Relaxed surfaces of Ni2SiO4 (Fd-3m)

Miller indices refer to the conventional cell with roughly a = 8.1 Å. A slab's termination, or an adsorbate's site, needn't be the most stable one. Unless it was free, the lattice is the bulk crystal's, which may come from another functional.

A (100) slab (16 Ni, 32 O and 8 Si atoms), relaxed in r2SCAN:
56
Lattice="5.6871 0 0 0 5.6871 0 0 0 30.0479" pbc="T T F"
O 1.47 1.607 6.961
O 1.47 4.08 6.961
Ni 2.12 0 7.134
Si 1.466 2.844 7.956
O 0.058 2.844 8.908
O 2.875 2.844 8.917
O 2.77 0 9.045
Ni 4.317 1.377 9.035
Ni 4.317 4.31 9.035
O 0.053 0 9.119
Si 1.409 0 10.022
O 1.451 1.365 10.963
Ni 0.023 2.844 10.989
Ni 2.871 2.844 10.987
O 1.451 4.322 10.963
O 4.281 1.354 11.063
O 4.281 4.333 11.063
Si 4.287 0 12.017
O 2.935 0 12.968
O 5.643 0 12.962
Ni 1.447 1.426 13.017
Ni 1.447 4.262 13.017
O 2.937 2.844 13.064
O 5.641 2.844 13.06
Si 4.29 2.844 14.018
Ni 0.026 0 15.022
Ni 2.868 0 15.025
O 4.291 1.49 14.973
O 4.291 4.197 14.973
O 1.447 1.491 15.076
O 1.447 4.197 15.076
Si 1.446 2.844 16.031
Ni 4.292 1.426 17.033
O 0.094 2.844 16.984
O 2.799 2.844 16.986
Ni 4.292 4.261 17.033
O 0.092 0 17.078
O 2.8 0 17.085
Si 1.444 0 18.031
O 1.438 1.354 18.987
O 1.438 4.333 18.987
O 4.297 1.363 19.087
Ni 0.027 2.844 19.059
Ni 2.87 2.844 19.053
O 4.297 4.324 19.087
Si 4.256 0 20.031
O 2.896 0 20.927
O 5.614 0 21.014
Ni 1.474 1.376 21.013
Ni 1.474 4.312 21.013
O 0.029 2.844 21.133
O 2.9 2.844 21.129
Si 4.304 2.844 22.09
Ni 4.946 0 22.922
O 4.296 1.608 23.085
O 4.296 4.079 23.085

A (100) slab (16 Ni, 32 O and 8 Si atoms, net moment 2 μB), relaxed in r2SCAN with the first 21 atoms held:
56
Lattice="5.6871 0 0 0 5.6871 0 0 0 29.0943" pbc="T T F"
Ni 4.265 1.422 12.012
O 0.069 2.844 11.961
O 2.775 2.844 11.961
Ni 4.265 4.265 12.012
O 0.069 0 12.061
O 2.775 0 12.061
Si 1.422 0 13.015
O 1.422 1.353 13.97
Ni 2.844 2.844 14.019
Ni 5.686 2.844 14.019
O 1.422 4.334 13.97
O 4.265 1.353 14.07
O 4.265 4.334 14.07
Si 4.265 0 15.024
O 2.912 0 15.978
O 5.618 0 15.978
Ni 1.422 1.421 16.029
Ni 1.422 4.266 16.029
O 2.912 2.844 16.078
O 5.619 2.844 16.078
Si 4.265 2.844 17.032
Si 4.265 0 6.961
O 2.872 0 7.917
O 5.659 0 7.917
O 2.906 2.844 8.049
O 5.625 2.844 8.049
Ni 1.422 1.494 8.057
Ni 1.422 4.193 8.057
Si 4.265 2.844 8.975
O 4.265 1.483 9.947
O 4.265 4.204 9.947
Ni 2.845 0 9.993
Ni 5.686 0 9.993
O 1.422 1.487 10.065
O 1.422 4.2 10.065
Si 1.422 2.844 11.016
Ni 2.848 0 18.05
Ni 5.683 0 18.05
O 4.265 1.485 17.984
O 4.265 4.202 17.984
O 1.422 1.477 18.072
O 1.422 4.21 18.072
Si 1.422 2.844 18.997
O 0.07 2.844 19.935
O 2.773 2.844 19.935
Ni 4.265 1.424 20.072
Ni 4.265 4.263 20.072
O 0.061 0 20.151
O 2.782 0 20.151
Si 1.422 0 21.118
O 1.422 1.433 21.985
O 4.265 1.686 22
Ni 0.018 2.844 21.951
Ni 2.825 2.844 21.951
O 4.265 4.001 22
O 1.422 4.254 21.985

A (210) slab (24 Ni, 48 O and 12 Si atoms), relaxed in r2SCAN with the first 34 atoms held:
84
Lattice="8.0428 0 0 4.0214 8.9842 0 0 0 24.7674" pbc="T T F"
O 8.091 3.565 10.519
Ni 6.033 3.589 10.586
O 5.984 8.013 10.606
Ni 8.042 8.081 10.585
O 10.102 8.146 10.564
O 3.973 3.611 10.651
Si 5.027 6.732 11.035
O 7.994 0.869 11.419
Ni 2.011 0.892 11.484
O 10.102 5.318 11.506
Ni 8.042 5.383 11.484
O 5.984 5.451 11.464
O 4.07 0.916 11.551
Si 3.016 4.036 11.934
O 4.07 7.157 12.317
O 5.984 2.621 12.404
Ni 8.042 2.689 12.383
O 2.059 2.754 12.362
O 7.994 7.203 12.449
Ni 10.054 7.181 12.384
Si 5.027 1.34 12.833
O 3.973 4.462 13.217
O 5.984 0.059 13.262
Ni 6.033 4.484 13.282
O 8.091 4.508 13.349
O 6.081 8.91 13.304
Ni 4.021 8.975 13.283
Si 7.037 7.628 13.732
O 4.07 1.765 14.115
Ni 2.011 1.789 14.182
O 7.994 1.811 14.247
O 10.005 6.213 14.202
Ni 4.021 6.281 14.181
O 6.081 6.346 14.16
O 5.937 0.841 6.836
O 7.785 5.726 6.95
Ni 8.968 4.393 7.095
Si 9.351 8.701 7.707
Ni 6.155 2.601 7.806
O 10.094 7.285 7.846
O 4.25 2.823 7.936
O 8.233 2.808 7.882
O 5.9 7.18 7.946
Ni 3.993 7.26 8.054
Si 6.933 5.948 8.304
O 8.058 8.936 8.65
O 6.094 4.587 8.725
O 1.964 4.383 8.766
Ni 4.06 4.455 8.805
Ni 5.954 8.95 8.805
O 7.998 0.015 8.899
Si 9.062 3.086 9.265
O 1.981 1.805 9.647
Ni 4.046 1.831 9.607
Ni 10.015 6.239 9.632
O 7.964 6.297 9.598
O 6.123 1.712 9.682
O 4.039 6.289 9.775
Si 7.053 0.438 10.157
Si 9.085 4.92 14.589
O 1.952 3.617 15.04
O 7.99 8.105 14.984
O 6.05 3.546 15.141
Ni 10.113 8.198 15.1
Ni 3.984 3.594 15.18
O 4.136 8.034 15.185
Si 7.03 2.26 15.577
Ni 4.1 0.932 15.937
O 6.059 1.017 15.945
O 8.158 5.264 15.92
Ni 6.08 5.332 15.961
O 3.976 5.453 16.115
O 1.791 0.52 16.58
Si 5.033 8.086 16.609
Ni 1.892 2.41 16.749
Ni 8.074 7.093 16.676
O 9.9 7.235 16.735
O 3.701 2.54 16.797
O 7.969 2.727 16.84
O 6.239 7 16.846
Si 3.056 6.283 17.282
Ni 8.911 4.325 17.517
O 4.049 7.502 17.796
O 10.331 5.222 18.236

A (310) slab (40 Ni, 80 O and 20 Si atoms), relaxed in r2SCAN:
140
Lattice="8.0339 0 0 0 12.7168 0 0 0 27.8459" pbc="T T F"
O 5.915 2.838 6.876
Ni 5.39 1.173 7.31
O 1.424 9.319 7.354
O 3.784 10.545 7.374
O 4.335 4.806 7.572
Si 5.107 3.529 8.09
Si 2.793 9.526 8.132
O 6.463 0.005 8.22
Ni 3.494 6.263 8.241
O 1.651 6.432 8.246
Ni 5.013 11.47 8.24
O 4.137 2.156 8.588
O 3.817 8.268 8.683
Ni 0.278 9.896 8.826
O 0.24 1.842 8.869
Ni 2.18 2.07 8.945
O 7.702 8.076 8.979
Ni 5.817 8.368 9.026
O 6.101 3.894 9.387
Si 0.791 6.972 9.449
Si 7.317 0.655 9.463
Ni 0.114 3.782 9.466
O 2.105 10.223 9.534
O 5.931 10.256 9.525
O 2.087 3.861 9.578
O 0.162 12.104 10.018
O 7.928 5.704 10.087
O 4.169 12.021 10.058
O 3.924 5.696 10.164
Ni 5.93 5.737 10.197
Ni 2.142 12.077 10.198
O 6.22 1.241 10.595
Ni 4.166 1.279 10.604
O 1.804 7.594 10.66
Ni 3.864 7.634 10.734
O 2.086 1.303 10.802
Si 3.018 4.446 10.773
Si 5.033 10.793 10.804
O 5.932 7.655 10.878
O 4.032 3.235 11.314
Ni 6.095 3.175 11.343
O 0.116 3.094 11.401
Ni 1.912 9.514 11.387
O 4.042 9.607 11.364
O 7.922 9.455 11.459
Ni 0.023 11.399 11.948
Si 1.082 1.894 12.01
O 2.052 5.045 11.971
Ni 8.013 5.067 12.015
Si 6.978 8.271 12.043
O 6.003 11.425 11.965
O 5.943 5.1 12.098
O 2.106 11.488 12.098
O 4.033 0.572 12.639
Ni 6.099 0.639 12.616
O 0.126 0.678 12.593
Ni 1.939 6.992 12.629
O 7.912 7.027 12.617
O 4.008 6.918 12.692
O 2.018 2.494 13.23
Ni 4.076 2.533 13.276
O 6.14 2.552 13.323
Si 4.978 5.721 13.299
O 1.918 8.921 13.345
Ni 3.974 8.897 13.289
O 6.018 8.871 13.256
Si 3.068 12.103 13.293
Ni 2.025 4.442 13.919
O 8.01 4.377 13.943
O 4.068 4.481 13.902
O 0.051 10.774 13.938
Ni 6.042 10.812 13.921
O 3.993 10.877 13.898
Si 7.085 3.151 14.547
O 5.935 6.333 14.495
Si 0.962 9.534 14.541
O 2.123 12.702 14.517
Ni 0.059 0.004 14.564
O 6.035 0.044 14.611
O 2.001 6.383 14.584
Ni 7.991 6.358 14.551
O 8.026 8.336 15.148
Ni 2.082 1.898 15.224
O 4.143 1.86 15.248
O 0.016 1.966 15.202
O 3.895 8.227 15.223
Ni 5.956 8.263 15.21
O 6.123 3.766 15.742
O 1.926 10.154 15.742
Si 5.099 0.644 15.83
Si 2.961 6.983 15.797
Ni 3.996 10.187 15.825
O 1.986 3.829 15.875
Ni 4.041 3.855 15.892
O 6.069 10.209 15.869
O 3.904 5.799 16.381
O 4.132 12.16 16.44
O 0.026 5.647 16.476
Ni 5.93 5.74 16.452
O 0.015 12.019 16.527
Ni 2.078 12.08 16.497
O 6.103 1.234 17.039
Si 1.016 4.461 17.035
O 1.915 7.599 16.963
Ni 7.881 7.621 17.106
Si 7.035 10.809 17.067
Ni 0.149 1.258 17.235
O 2.204 1.297 17.246
O 5.821 7.661 17.18
Ni 6.159 3.177 17.642
Ni 1.913 9.517 17.643
O 7.94 9.558 17.676
O 0.153 3.233 17.782
O 4.179 3.151 17.824
O 3.911 9.55 17.753
O 1.914 4.998 18.316
O 6.123 5.031 18.303
O 6.104 11.392 18.262
Si 3.3 1.882 18.378
Si 4.807 8.281 18.391
Ni 4.131 11.473 18.374
O 2.084 11.36 18.453
Ni 1.799 6.886 18.814
Ni 6.197 0.467 18.895
O 3.684 7.178 18.861
O 4.257 0.695 18.971
Ni 4.292 5.356 19.006
O 7.833 6.986 19.158
O 0.12 0.38 19.253
O 2.445 2.532 19.621
Ni 0.995 3.784 19.6
O 5.666 8.82 19.595
Ni 7.509 8.991 19.598
Si 6.808 5.727 19.707
Si 1.089 11.725 19.751
O 0.318 10.447 20.268
Ni 1.372 1.363 20.531
O 7.799 4.708 20.465
O 5.436 5.932 20.482
O 1.897 12.416 20.965

A (311) slab (40 Ni, 80 O and 20 Si atoms), relaxed in r2SCAN:
140
Lattice="9.8431 0 0 -3.2714 10.8871 0 0 0 26.1038" pbc="T T F"
Ni 4.081 8.674 7.344
O 7.463 2.013 7.521
O 6.52 5.204 7.516
O 2.458 2.209 7.564
O 0.773 7.671 7.579
O 5.673 7.676 7.6
O 4.868 10.375 7.599
O 1.877 5.01 7.687
O 0.226 10.469 7.708
Ni 7.623 3.795 7.988
Ni 4.169 1.287 8.23
Si 1.103 1.808 8.247
Ni 3.354 3.956 8.23
Ni 2.44 6.675 8.223
Ni 1.624 9.408 8.229
Ni 6.459 9.381 8.188
Si -0.58 7.246 8.262
Si 7.416 0.726 8.442
Si 5.756 6.241 8.438
O 0.828 0.278 8.665
O 0.057 2.907 8.711
O -0.817 5.749 8.718
O -1.625 8.392 8.676
O 5.862 0.24 8.785
O 4.197 5.776 8.774
O 4.941 2.978 8.901
O 3.254 8.415 8.998
Ni 0.842 4.693 9.319
Ni -0.752 10.169 9.37
O 8.193 0.953 9.926
O 6.532 6.474 9.924
O 7.277 3.683 9.979
O 5.651 9.136 10.041
O 3.221 1.068 10.087
O 2.462 3.621 10.09
O 1.588 6.519 10.096
O 0.828 9.064 10.109
Si 5.707 3.21 10.298
Si 4.099 8.668 10.4
Ni 4.926 0.014 10.616
Ni 8.991 2.733 10.567
Ni 3.282 5.444 10.6
Ni 8.175 5.415 10.577
Ni 7.366 8.186 10.644
Ni 6.564 10.873 10.639
Si 2.468 2.236 10.974
Si 0.828 7.672 10.99
O 0.893 1.752 11.194
O 5.74 1.806 11.194
O 4.962 4.406 11.186
O -0.75 7.203 11.193
O 4.104 7.247 11.221
O 3.322 9.85 11.233
O 0.02 4.462 11.275
O -1.603 9.912 11.305
Ni 7.388 0.759 11.814
Ni 5.756 6.187 11.806
O 3.233 2.462 12.409
O 2.367 5.173 12.439
O 1.594 7.912 12.42
O 8.164 2.546 12.473
O 7.388 5.127 12.477
O 6.524 7.99 12.506
O 0.735 10.62 12.458
O 5.754 10.57 12.505
Si 0.801 4.698 12.711
Si -0.826 10.149 12.755
Ni 4.103 4.205 13.028
Ni -0.007 1.489 13.052
Ni 4.915 1.49 13.053
Ni -1.644 6.933 13.051
Ni 3.278 6.933 13.052
Ni 2.455 9.659 13.078
Si 7.384 3.716 13.349
Si 5.757 9.167 13.393
O 1.665 0.434 13.631
O 5.824 3.246 13.649
O 0.806 3.294 13.6
O 0.032 5.876 13.597
O -0.831 8.739 13.628
O 6.597 0.514 13.693
O 4.962 5.952 13.685
O 4.192 8.691 13.664
Ni 2.445 2.22 14.291
Ni 0.803 7.678 14.297
O 8.161 3.954 14.796
O 6.535 9.403 14.83
O 4.091 1.173 14.912
O 8.938 1.223 14.911
O 3.236 4.017 14.874
O 2.452 6.618 14.883
O 7.306 6.662 14.91
O 1.593 9.462 14.92
Si 7.363 0.738 15.129
Si 5.727 6.193 15.117
Ni 0.839 0.244 15.537
Ni -0.005 2.992 15.465
Ni 4.906 2.965 15.488
Ni -0.811 5.678 15.461
Ni 3.273 8.421 15.499
Ni -1.621 8.453 15.53
Si 2.456 5.198 15.705
Si 0.851 10.658 15.809
O 6.608 1.906 16.013
O 5.734 4.802 16.006
O 4.964 7.345 16.009
O 4.097 10.24 16.015
O 0.905 4.729 16.063
O -0.717 10.186 16.132
O 1.638 2.029 16.177
O 0.021 7.395 16.176
Ni 7.33 3.687 16.73
Ni 5.719 9.167 16.783
O 3.298 5.456 17.107
O 4.885 0.003 17.209
O 3.967 2.742 17.323
O 2.355 8.092 17.327
O 9.776 0.063 17.39
O 9.016 2.69 17.442
O 8.186 5.476 17.429
O 7.369 8.109 17.383
Si 2.411 2.265 17.662
Si 0.797 7.629 17.66
Si 7.133 6.614 17.844
Si 8.733 1.162 17.859
Ni 5.669 1.698 17.877
Ni 0.086 4.484 17.916
Ni 4.936 4.459 17.867
Ni 4.108 7.193 17.889
Ni 3.199 9.908 17.877
Ni -1.047 10.087 18.126
O 6.348 3.391 18.387
O 4.672 8.854 18.414
O 7.378 0.764 18.542
O 1.694 3.511 18.503
O 0.882 6.192 18.497
O 5.781 6.194 18.531
O 2.351 0.981 18.589
O 0.032 8.661 18.588
Ni 2.476 5.217 18.766
